Relaxed structures from a DFT study of an O vacancy near the interface of amorphous HfO2 on amorphous InGa3Zn2O8

They can include metastable forms and reference structures, such as a clean host or a free molecule. Learned potentials proposed many of the starting structures, and made any amorphous part.

A periodic cell (Ga30Hf40In10O159Zn20, charge +1, net moment 1 μB), relaxed in r2SCAN:
259
Lattice="11 0 0 0 11 0 0 0 25.96" pbc="T T T"
Ga 0.884 4.793 0.229
O 0.657 1.29 0.361
Ga 1.838 9.309 0.55
O 4.289 10.966 0.636
O 4.531 5.696 0.689
O 0.651 7.924 0.737
O 10.286 5.781 0.938
O 3.494 8.435 0.889
Zn 4.771 1.863 1.014
In 9.72 2.435 1.096
O 7.697 9.926 1.31
Zn 7.288 0.826 1.736
O 1.855 5.473 1.696
O 7.189 5.863 1.705
Zn 7.098 7.955 1.802
In 9.784 9.814 1.841
O 1.016 10.315 1.905
Ga 1.397 1.278 2.123
O 6.233 2.605 2.126
Zn 5.741 4.556 2.119
Ga 4.513 9.764 2.091
O 3.154 2.008 2.171
O 0.576 3.028 2.348
Ga 0.512 6.747 2.267
O 9.087 7.766 2.309
O 9.319 0.854 2.458
In 3.467 6.764 2.47
O 8.867 3.705 2.551
Ga 8.895 5.585 2.55
Zn 2.667 3.819 2.715
O 5.24 8.069 2.844
O 5.764 0.047 2.978
O 1.697 7.855 3.139
O 4.256 4.916 3.372
O 3.327 10.157 3.448
O 10.59 5.774 3.554
Zn 4.037 0.989 3.719
Zn 7.55 2.83 3.656
Ga 1.486 9.662 3.722
Ga 0.18 4.052 3.878
O 1.161 0.759 4.027
O 10.296 9.651 3.986
O 8.161 6.06 4.286
In 10.068 0.806 4.503
In 9.056 7.957 4.489
Ga 6.735 10.67 4.486
O 1.913 4.252 4.553
Ga 5.444 7.905 4.709
O 7.099 8.902 4.673
O 7.994 1.023 4.922
O 3.451 6.914 4.867
O 10.231 2.97 5.021
O 6.576 3.577 5.094
Ga 3.465 5.067 5.165
O 3.675 1.992 5.253
Ga 7.189 5.206 5.555
O 1.605 9.353 5.58
O 5.873 6.461 5.721
O 5.859 0.269 5.989
In 1.873 1.307 6
Ga 2.739 8.055 6.108
Zn 5.043 2.919 6.177
O 4.55 8.732 6.33
O 10.792 0.372 6.54
O 9.701 7.944 6.466
Zn 10.989 9.363 6.653
Ga 7.439 1.172 6.77
Ga 10.397 3.429 6.794
O 4.06 4.554 6.848
Ga 4.698 10.426 7.11
O 10.479 5.191 7.247
O 1.024 2.715 7.307
O 7.877 5.224 7.296
O 2.996 0.087 7.397
Zn 5.615 7.271 7.412
O 6.277 2.359 7.602
O 9.051 2.353 7.586
Ga 9.074 6.642 7.608
O 1.978 7.491 7.689
O 8.28 10.806 7.792
Ga 9.915 0.654 8.215
Zn 0.892 5.919 8.196
O 7.355 7.691 8.254
O 5.716 10.446 8.636
In 7.65 3.647 8.714
O 0.326 9.912 8.656
Ga 4.191 4.718 8.77
Ga 7.397 9.477 8.842
O 4.503 6.707 8.895
Ga 2.142 10.426 8.894
Zn 1.713 2.719 9.022
Zn 5.422 1.573 9.197
O 3.719 2.936 9.173
O 10.144 6.93 9.204
Ga 2.789 7.459 9.419
O 5.969 4.667 9.632
O 2.3 5.554 9.565
O 3.392 9.237 9.555
Ga 10.654 8.711 9.944
O 1.904 0.846 10.007
O 9.883 1.084 10.064
O 7.12 2.106 10.142
O 8.911 9.405 10.129
In 6.315 6.695 10.169
O 8.793 4.22 10.522
O 6.373 8.891 10.501
O 1.258 7.931 10.605
Ga 4.803 9.945 10.635
Ga 9.509 5.932 10.701
O 4.774 0.763 10.81
O 1.069 3.25 10.76
Ga 8.278 0.988 11.011
Zn 0.437 0.5 11.16
In 3.274 2.109 11.202
O 8.126 6.947 11.233
Ga 1.779 4.949 11.327
Zn 7.154 3.49 11.648
O 3.424 4.139 11.715
O 10.956 5.444 11.712
Ga 7.906 8.878 11.662
O 5.135 6.673 11.901
In 10.244 3.224 11.988
O 0.036 9.692 11.952
O 7.668 10.749 12.229
O 4.376 9.385 12.345
O 8.36 2.127 12.549
Ga 4.729 5.061 12.534
Ga 1.054 8.132 12.502
O 2.033 6.448 12.823
O 0.013 1.411 12.877
O 2.821 1.145 12.994
O 5.997 3.867 13.089
Zn 5.611 8.126 13.135
O 1.139 3.776 13.422
O 7.487 8.411 13.377
Zn 3.383 10.367 13.543
Zn 10.423 10.59 13.513
O 10.572 7.463 13.565
O 9.468 4.447 13.656
Hf 0.2 5.538 13.924
Hf 7.475 0.805 14.074
O 2.025 8.76 14.074
Hf 1.557 2.043 14.202
O 4.165 5.293 14.334
Zn 8.941 7.856 14.414
Hf 3.127 7.004 14.609
O 9.014 10.744 14.802
O 5.78 1.842 14.864
O 4.907 7.938 14.947
Hf 5.207 3.777 15.138
O 0.625 0.132 15.158
O 8.547 2.193 15.326
O 6.282 10.451 15.271
O 1.68 5.788 15.352
O 3.188 2.73 15.454
Hf 8.709 4.22 15.519
O 3.249 10.683 15.468
O 6.898 4.986 15.61
O 10.273 5.535 15.861
O 0.468 2.559 16.021
O 8.067 7.798 16.107
Hf 1.587 9.569 16.105
Hf 10.002 1.017 16.177
Hf 4.862 0.582 16.262
Hf 6.218 8.683 16.349
O 2.673 7.725 16.563
O 10.971 8.18 16.602
Hf 0.791 6.396 17.051
Hf 2.112 2.871 17.223
O 5.25 3.861 17.153
O 10.068 10.429 17.494
O 8.534 4.261 17.551
O 5.496 7.14 17.583
O 4.874 9.736 17.571
O 6.172 1.134 17.706
Hf 9.124 8.48 17.747
Hf 6.811 5.531 17.801
O 3.637 1.657 17.862
O 2.02 4.718 17.913
O 2.199 10.003 17.902
O 9.577 1.865 17.964
O 7.439 9.552 17.969
Hf 3.682 8.069 18.377
O 1.152 1.644 18.548
O 8.225 6.782 18.641
O 10.752 5.623 18.718
Hf 5.367 2.726 18.867
Hf 10.026 3.631 18.922
O 1.655 7.455 18.925
Hf 10.205 0.402 19.274
Hf 6.584 10.925 19.328
Hf 2.763 0.389 19.356
O 6.127 4.673 19.438
O 10.163 8.329 19.504
O 3.801 6.332 19.582
O 7.032 2.022 19.884
Hf 1.787 5.566 19.893
O 4.731 0.856 20.002
O 3.422 9.343 20.036
O 8.502 10.735 20.133
O 8.815 4.452 20.174
O 0.867 10.676 20.179
O 0.741 3.848 20.257
O 4.202 3.36 20.416
Hf 9.451 6.436 20.379
O 9.923 2.049 20.497
Hf 0.952 8.683 20.538
O 6.243 9.715 20.992
O 2.406 1.554 21.112
Hf 4.739 5.256 21.159
O 0.414 6.677 21.191
O 8.116 7.618 21.299
Hf 7.657 3.204 21.383
Hf 0.616 2.283 21.562
O 2.661 5.507 21.706
Hf 8.201 9.554 21.847
Hf 4.434 8.986 21.871
O 10.363 9.393 21.919
Hf 4.231 1.963 22.04
O 6.633 4.835 21.98
O 5.331 7.118 21.951
O 2.322 8.335 22.081
O 9.137 5.569 22.369
O 6.249 2.098 22.52
O 4.234 10.909 22.503
O 4.254 3.935 22.891
Hf 7.276 6.594 22.925
O 8.722 2.761 23.016
O 0.503 3.471 23.123
Hf 1.658 6.666 23.079
O 0.472 0.898 23.213
O 7.3 8.616 23.495
O 8.764 10.682 23.491
Hf 10.759 10.092 23.763
Hf 9.646 4.383 23.934
O 0.352 8.119 23.924
O 3.189 1.663 24.004
O 4.318 8.866 23.991
Hf 7.11 2.146 24.45
O 5.846 5.923 24.44
O 3.15 6.325 24.355
O 0.345 5.73 24.51
O 6.092 0.232 24.647
Hf 3.939 10.803 24.552
Hf 1.286 2.154 24.67
O 8.574 6.386 24.654
Hf 4.168 4.443 24.8
O 1.917 10.216 24.914
O 8.049 3.851 25.145
Hf 7.542 9.923 25.158
O 5.422 2.943 25.388
Hf 10.23 7.309 25.401
Hf 4.681 7.411 25.368
O 10.695 3.445 25.52
O 2.353 3.79 25.467
O 9.663 9.352 25.513
Zn 7.221 5.444 25.822
O 8.218 1.183 25.868
O 6.349 8.328 25.931

A periodic cell (Ga30Hf40In10O159Zn20, charge +2), relaxed in r2SCAN:
259
Lattice="11 0 0 0 11 0 0 0 25.96" pbc="T T T"
Ga 0.89 4.794 0.228
O 0.653 1.287 0.376
Ga 1.837 9.309 0.558
O 4.533 5.698 0.712
O 4.293 10.963 0.652
O 0.633 7.941 0.766
O 3.491 8.432 0.902
Zn 4.769 1.861 1.013
O 10.288 5.784 0.951
In 9.725 2.428 1.1
O 7.701 9.921 1.323
Zn 7.285 0.82 1.735
O 1.855 5.469 1.704
O 7.194 5.856 1.715
Zn 7.1 7.947 1.802
In 9.787 9.806 1.843
O 1.023 10.316 1.925
Ga 1.4 1.273 2.13
O 6.226 2.604 2.142
Zn 5.729 4.558 2.101
Ga 4.514 9.759 2.099
O 3.157 2.003 2.185
Ga 0.516 6.743 2.277
O 9.08 7.763 2.33
O 0.581 3.018 2.366
O 9.325 0.848 2.469
In 3.471 6.757 2.466
O 8.88 3.7 2.565
Ga 8.9 5.582 2.553
Zn 2.66 3.815 2.72
O 5.24 8.065 2.857
O 5.772 0.045 2.989
O 1.704 7.845 3.156
O 4.254 4.908 3.383
O 3.338 10.153 3.467
O 10.593 5.772 3.567
Zn 4.044 0.99 3.724
Zn 7.541 2.846 3.651
Ga 1.497 9.655 3.728
Ga 0.178 4.048 3.883
O 1.162 0.753 4.046
O 10.289 9.647 3.999
O 8.168 6.051 4.301
In 10.069 0.801 4.503
In 9.053 7.951 4.495
Ga 6.739 10.661 4.492
O 1.909 4.245 4.57
Ga 5.443 7.895 4.716
O 7.096 8.895 4.694
O 8.001 1.006 4.934
O 3.462 6.91 4.878
O 10.24 2.961 5.033
O 6.594 3.563 5.121
Ga 3.462 5.063 5.167
O 3.676 1.984 5.265
Ga 7.194 5.201 5.566
O 1.606 9.347 5.587
O 5.881 6.455 5.731
O 5.855 0.272 5.987
In 1.873 1.304 6.002
Ga 2.741 8.05 6.11
Zn 5.043 2.916 6.184
O 4.551 8.728 6.336
O 10.789 0.361 6.544
O 9.705 7.934 6.47
Zn 10.99 9.353 6.656
Ga 7.436 1.169 6.77
Ga 10.399 3.422 6.801
O 4.061 4.552 6.849
Ga 4.698 10.424 7.108
O 1.016 2.687 7.322
O 7.889 5.219 7.305
O 10.483 5.177 7.273
O 2.994 0.081 7.394
Zn 5.615 7.268 7.416
O 9.048 2.348 7.585
O 6.279 2.354 7.608
Ga 9.075 6.642 7.619
O 1.98 7.486 7.689
O 8.277 10.802 7.788
Ga 9.91 0.649 8.208
Zn 0.887 5.925 8.217
O 7.358 7.688 8.249
O 5.721 10.442 8.627
In 7.651 3.642 8.721
O 0.333 9.903 8.657
Ga 4.191 4.721 8.77
Ga 7.396 9.472 8.838
O 4.501 6.71 8.895
Ga 2.145 10.424 8.895
Zn 1.721 2.725 9.028
Zn 5.428 1.574 9.201
O 3.722 2.94 9.171
O 10.146 6.935 9.21
Ga 2.79 7.459 9.418
O 3.394 9.236 9.55
O 5.971 4.676 9.605
O 2.305 5.553 9.567
O 1.906 0.847 9.999
O 9.888 1.072 10.047
Ga 10.659 8.723 9.964
O 7.125 2.109 10.148
O 8.909 9.403 10.119
In 6.312 6.694 10.172
O 8.794 4.222 10.515
O 6.373 8.889 10.49
O 1.264 7.924 10.601
Ga 4.804 9.941 10.637
Ga 9.51 5.931 10.707
O 4.765 0.758 10.794
O 1.077 3.252 10.761
Ga 8.292 0.993 11.009
Zn 0.444 0.504 11.155
In 3.276 2.11 11.206
O 8.125 6.948 11.221
Ga 1.786 4.952 11.339
Zn 7.183 3.489 11.67
O 3.434 4.139 11.71
O 10.956 5.439 11.71
Ga 7.904 8.883 11.656
O 5.139 6.669 11.901
O 0.028 9.679 11.926
In 10.262 3.227 12.009
O 7.665 10.753 12.215
O 4.387 9.383 12.344
O 8.39 2.125 12.542
Ga 4.736 5.057 12.541
Ga 1.06 8.123 12.503
O 2.036 6.436 12.817
O 0.028 1.397 12.863
O 2.828 1.138 12.989
O 6.004 3.861 13.085
Zn 5.618 8.122 13.141
O 1.129 3.767 13.421
O 7.497 8.411 13.367
Zn 3.393 10.36 13.549
Zn 10.437 10.582 13.507
O 10.572 7.46 13.556
O 9.464 4.451 13.656
Hf 0.199 5.537 13.931
Hf 7.479 0.793 14.08
O 2.031 8.754 14.062
Hf 1.568 2.034 14.209
O 4.171 5.289 14.334
Zn 8.947 7.863 14.42
Hf 3.134 7.002 14.613
O 9.023 10.732 14.793
O 5.786 1.837 14.868
O 4.913 7.935 14.947
O 0.631 0.126 15.146
Hf 5.21 3.77 15.147
O 8.552 2.182 15.321
O 6.292 10.445 15.27
O 3.188 2.728 15.45
O 1.683 5.786 15.351
Hf 8.711 4.212 15.526
O 3.251 10.68 15.468
O 6.902 4.977 15.612
O 10.278 5.527 15.862
O 0.475 2.547 16.02
O 8.072 7.796 16.107
Hf 1.589 9.565 16.113
Hf 10.009 1.009 16.177
Hf 4.868 0.574 16.269
Hf 6.223 8.678 16.358
O 2.677 7.725 16.561
O 10.975 8.173 16.601
Hf 0.795 6.39 17.056
Hf 2.117 2.867 17.227
O 5.247 3.858 17.157
O 10.08 10.424 17.492
O 8.537 4.257 17.555
O 5.499 7.136 17.585
O 4.878 9.735 17.571
O 6.176 1.132 17.71
Hf 6.815 5.527 17.807
Hf 9.129 8.476 17.75
O 3.641 1.652 17.861
O 2.022 4.715 17.917
O 2.2 10.003 17.904
O 9.583 1.861 17.962
O 7.445 9.55 17.97
Hf 3.685 8.065 18.382
O 1.157 1.646 18.554
O 8.229 6.779 18.645
O 10.755 5.619 18.723
Hf 5.37 2.723 18.872
Hf 10.03 3.626 18.929
O 1.659 7.451 18.927
Hf 10.208 0.399 19.276
Hf 6.589 10.922 19.332
Hf 2.765 0.387 19.361
O 6.131 4.668 19.442
O 10.166 8.326 19.509
O 3.805 6.33 19.586
O 7.034 2.018 19.892
Hf 1.79 5.563 19.899
O 4.733 0.854 20.008
O 3.426 9.34 20.039
O 8.506 10.73 20.137
O 8.819 4.449 20.181
O 0.869 10.672 20.181
O 0.744 3.846 20.267
O 4.204 3.358 20.421
Hf 9.454 6.433 20.384
O 9.928 2.045 20.499
Hf 0.954 8.681 20.542
O 6.245 9.713 20.996
O 2.408 1.548 21.12
Hf 4.742 5.255 21.16
O 0.417 6.675 21.198
O 8.12 7.615 21.308
Hf 7.659 3.202 21.389
Hf 0.62 2.28 21.568
O 2.666 5.508 21.712
Hf 4.438 8.984 21.875
O 10.364 9.39 21.927
Hf 8.201 9.552 21.852
Hf 4.235 1.959 22.042
O 6.634 4.834 21.988
O 5.332 7.116 21.961
O 2.326 8.336 22.087
O 9.139 5.567 22.379
O 6.251 2.098 22.532
O 4.241 10.906 22.513
O 4.255 3.93 22.896
Hf 7.277 6.592 22.93
O 8.726 2.756 23.022
O 0.508 3.465 23.135
Hf 1.663 6.668 23.081
O 0.476 0.895 23.223
O 7.295 8.616 23.503
O 8.763 10.679 23.502
Hf 10.757 10.092 23.767
Hf 9.652 4.377 23.935
O 0.361 8.122 23.938
O 3.193 1.662 24.016
O 4.317 8.864 24.001
O 3.149 6.318 24.37
Hf 7.114 2.147 24.457
O 0.35 5.73 24.52
O 5.843 5.919 24.454
Hf 3.945 10.803 24.559
O 6.097 0.233 24.666
Hf 1.29 2.149 24.68
O 8.574 6.396 24.665
Hf 4.168 4.438 24.798
O 1.924 10.222 24.931
O 8.053 3.853 25.149
Hf 7.543 9.915 25.162
O 5.427 2.946 25.405
Hf 10.233 7.306 25.404
Hf 4.68 7.409 25.37
O 10.7 3.446 25.532
O 2.358 3.784 25.482
O 9.662 9.352 25.527
Zn 7.229 5.446 25.826
O 8.22 1.191 25.889
O 6.347 8.326 25.945

A periodic cell (Ga30Hf40In10O159Zn20, charge +2), relaxed in HSE06:
259
Lattice="11 0 0 0 11 0 0 0 25.96" pbc="T T T"
Ga 0.887 4.817 0.204
O 0.658 1.307 0.384
Ga 1.831 9.321 0.564
O 4.303 10.976 0.648
O 4.527 5.723 0.703
O 0.632 7.952 0.761
O 10.288 5.809 0.937
O 3.489 8.451 0.895
Zn 4.761 1.877 1.015
In 9.738 2.438 1.111
O 7.715 9.936 1.306
Zn 7.29 0.831 1.723
O 1.849 5.476 1.685
O 7.197 5.862 1.712
Zn 7.097 7.957 1.797
In 9.778 9.816 1.855
O 1.007 10.322 1.928
Ga 1.395 1.278 2.141
O 6.222 2.615 2.143
Zn 5.725 4.574 2.106
Ga 4.51 9.774 2.095
O 3.146 2.012 2.189
Ga 0.517 6.746 2.264
O 9.071 7.779 2.343
O 0.576 3.013 2.383
In 3.467 6.768 2.445
O 9.328 0.859 2.473
O 8.883 3.714 2.556
Ga 8.9 5.595 2.557
Zn 2.642 3.829 2.713
O 5.223 8.077 2.855
O 5.77 0.05 2.987
O 1.712 7.848 3.134
O 4.235 4.933 3.369
O 3.325 10.169 3.449
O 10.596 5.77 3.545
Zn 7.543 2.86 3.646
Zn 4.032 1.001 3.721
Ga 1.498 9.654 3.721
Ga 0.171 4.053 3.886
O 10.266 9.657 3.998
O 1.155 0.752 4.059
O 8.184 6.061 4.308
In 10.066 0.803 4.506
In 9.03 7.97 4.498
Ga 6.732 10.67 4.49
O 1.904 4.261 4.564
Ga 5.428 7.9 4.71
O 7.08 8.904 4.679
O 8 1.002 4.941
O 3.461 6.924 4.881
O 10.244 2.962 5.037
O 6.59 3.588 5.106
Ga 3.45 5.082 5.154
O 3.672 1.97 5.282
Ga 7.197 5.217 5.566
O 1.59 9.329 5.57
O 5.887 6.472 5.725
O 5.854 0.271 5.987
In 1.869 1.304 6.005
Ga 2.74 8.059 6.111
Zn 5.045 2.931 6.174
O 4.544 8.738 6.328
O 10.773 0.36 6.548
O 9.693 7.934 6.462
Zn 10.985 9.356 6.656
Ga 7.426 1.165 6.768
Ga 10.402 3.423 6.803
O 4.056 4.565 6.832
Ga 4.693 10.428 7.103
O 1.008 2.669 7.323
O 7.9 5.221 7.299
O 10.49 5.173 7.275
O 2.983 0.065 7.384
Zn 5.614 7.277 7.412
O 6.285 2.361 7.601
O 9.045 2.36 7.589
Ga 9.081 6.641 7.614
O 1.989 7.489 7.686
O 8.264 10.811 7.792
Ga 9.89 0.665 8.198
Zn 0.882 5.944 8.217
O 7.352 7.692 8.247
O 5.716 10.439 8.618
In 7.649 3.651 8.719
O 0.347 9.894 8.659
Ga 4.197 4.734 8.752
Ga 7.393 9.47 8.833
O 4.496 6.718 8.893
Ga 2.145 10.429 8.897
Zn 1.728 2.729 9.027
Zn 5.437 1.588 9.202
O 3.722 2.963 9.175
O 10.14 6.933 9.208
Ga 2.787 7.464 9.416
O 5.975 4.7 9.568
O 2.304 5.561 9.567
O 3.384 9.241 9.563
O 1.91 0.856 9.995
O 9.876 1.058 10.035
Ga 10.663 8.723 9.96
O 8.911 9.393 10.11
O 7.125 2.13 10.152
In 6.304 6.7 10.171
O 8.793 4.228 10.515
O 6.371 8.894 10.481
O 1.259 7.918 10.602
Ga 4.803 9.947 10.633
Ga 9.504 5.933 10.706
O 4.755 0.763 10.778
O 1.052 3.265 10.752
Ga 8.291 1.015 11.008
Zn 0.436 0.513 11.141
In 3.279 2.112 11.199
O 8.116 6.952 11.199
Ga 1.777 4.95 11.327
Ga 7.901 8.893 11.638
Zn 7.203 3.504 11.688
O 3.415 4.13 11.719
O 10.951 5.449 11.712
O 5.147 6.649 11.9
O 0.037 9.68 11.918
In 10.27 3.24 12.025
O 7.67 10.769 12.204
O 4.406 9.397 12.341
O 8.405 2.134 12.541
Ga 4.719 5.048 12.546
Ga 1.057 8.121 12.501
O 2.033 6.436 12.819
O 0.037 1.406 12.856
O 2.828 1.15 12.975
O 5.99 3.856 13.084
Zn 5.623 8.117 13.129
O 7.503 8.418 13.343
O 1.112 3.769 13.422
Zn 3.396 10.37 13.536
Zn 10.456 10.594 13.498
O 10.577 7.467 13.559
O 9.461 4.466 13.659
Hf 0.202 5.545 13.929
Hf 7.482 0.792 14.078
O 2.039 8.754 14.057
Hf 1.574 2.038 14.203
O 4.176 5.287 14.339
Zn 8.938 7.866 14.409
Hf 3.133 6.998 14.609
O 9.03 10.743 14.778
O 5.792 1.832 14.881
O 4.916 7.928 14.937
O 0.631 0.118 15.144
Hf 5.214 3.765 15.15
O 8.561 2.181 15.317
O 1.679 5.798 15.348
O 6.304 10.442 15.268
O 3.183 2.747 15.445
Hf 8.72 4.208 15.531
O 3.248 10.705 15.455
O 6.909 4.965 15.618
O 10.286 5.522 15.863
O 0.489 2.533 16.012
O 8.079 7.807 16.107
Hf 1.609 9.563 16.104
Hf 10.014 1.005 16.168
Hf 4.881 0.55 16.279
Hf 6.221 8.666 16.352
O 2.676 7.723 16.555
O 10.981 8.182 16.614
Hf 0.792 6.395 17.054
Hf 2.124 2.864 17.22
O 5.255 3.86 17.162
O 4.867 9.721 17.528
O 10.055 10.43 17.491
O 8.542 4.261 17.557
O 5.504 7.132 17.582
O 6.178 1.125 17.721
Hf 6.815 5.516 17.81
Hf 9.12 8.483 17.755
O 3.65 1.654 17.855
O 2.002 4.71 17.911
O 2.219 9.996 17.897
O 9.612 1.873 17.953
O 7.429 9.542 17.982
Hf 3.685 8.063 18.378
O 1.175 1.63 18.542
O 8.227 6.777 18.645
O 10.758 5.625 18.732
Hf 5.371 2.717 18.874
Hf 10.039 3.631 18.933
O 1.663 7.454 18.929
Hf 10.229 0.41 19.263
Hf 6.61 10.936 19.348
Hf 2.773 0.384 19.354
O 6.142 4.654 19.448
O 10.159 8.321 19.511
O 3.8 6.318 19.573
O 7.036 2.021 19.901
Hf 1.786 5.568 19.892
O 4.739 0.861 20.004
O 3.474 9.343 20.022
O 8.527 10.736 20.133
O 8.828 4.446 20.184
O 0.883 10.661 20.163
O 0.749 3.847 20.264
O 4.213 3.362 20.424
Hf 9.447 6.435 20.381
O 9.961 2.042 20.485
Hf 0.934 8.678 20.544
O 6.266 9.737 21.008
O 2.411 1.55 21.113
Hf 4.731 5.264 21.159
O 0.413 6.678 21.2
O 8.129 7.628 21.314
Hf 7.632 3.234 21.388
Hf 0.629 2.287 21.571
O 2.662 5.522 21.706
O 5.33 7.133 21.948
Hf 4.45 9.002 21.869
O 10.377 9.402 21.93
Hf 8.217 9.562 21.852
Hf 4.232 1.968 22.043
O 6.614 4.859 21.99
O 2.331 8.345 22.064
O 9.117 5.571 22.374
O 6.242 2.124 22.538
O 4.245 10.92 22.516
O 4.241 3.94 22.893
Hf 7.271 6.611 22.925
O 8.712 2.776 23.005
O 0.498 3.466 23.139
Hf 1.671 6.689 23.073
O 0.482 0.907 23.229
O 7.299 8.632 23.497
O 8.777 10.68 23.504
Hf 10.77 10.103 23.772
Hf 9.65 4.385 23.924
O 0.377 8.138 23.937
O 3.187 1.668 24.016
O 4.315 8.881 23.995
O 3.152 6.335 24.363
Hf 7.108 2.171 24.458
O 0.349 5.745 24.503
O 5.84 5.941 24.452
Hf 3.948 10.815 24.559
O 6.108 0.25 24.668
Hf 1.288 2.166 24.686
O 8.58 6.422 24.653
Hf 4.167 4.46 24.788
O 1.927 10.236 24.942
O 8.044 3.881 25.12
Hf 7.551 9.925 25.153
O 5.419 2.968 25.404
Hf 10.241 7.32 25.394
Hf 4.679 7.429 25.366
O 10.694 3.463 25.538
O 2.354 3.803 25.467
O 9.671 9.36 25.523
Zn 7.241 5.474 25.817
O 8.224 1.234 25.893
O 6.346 8.342 25.942
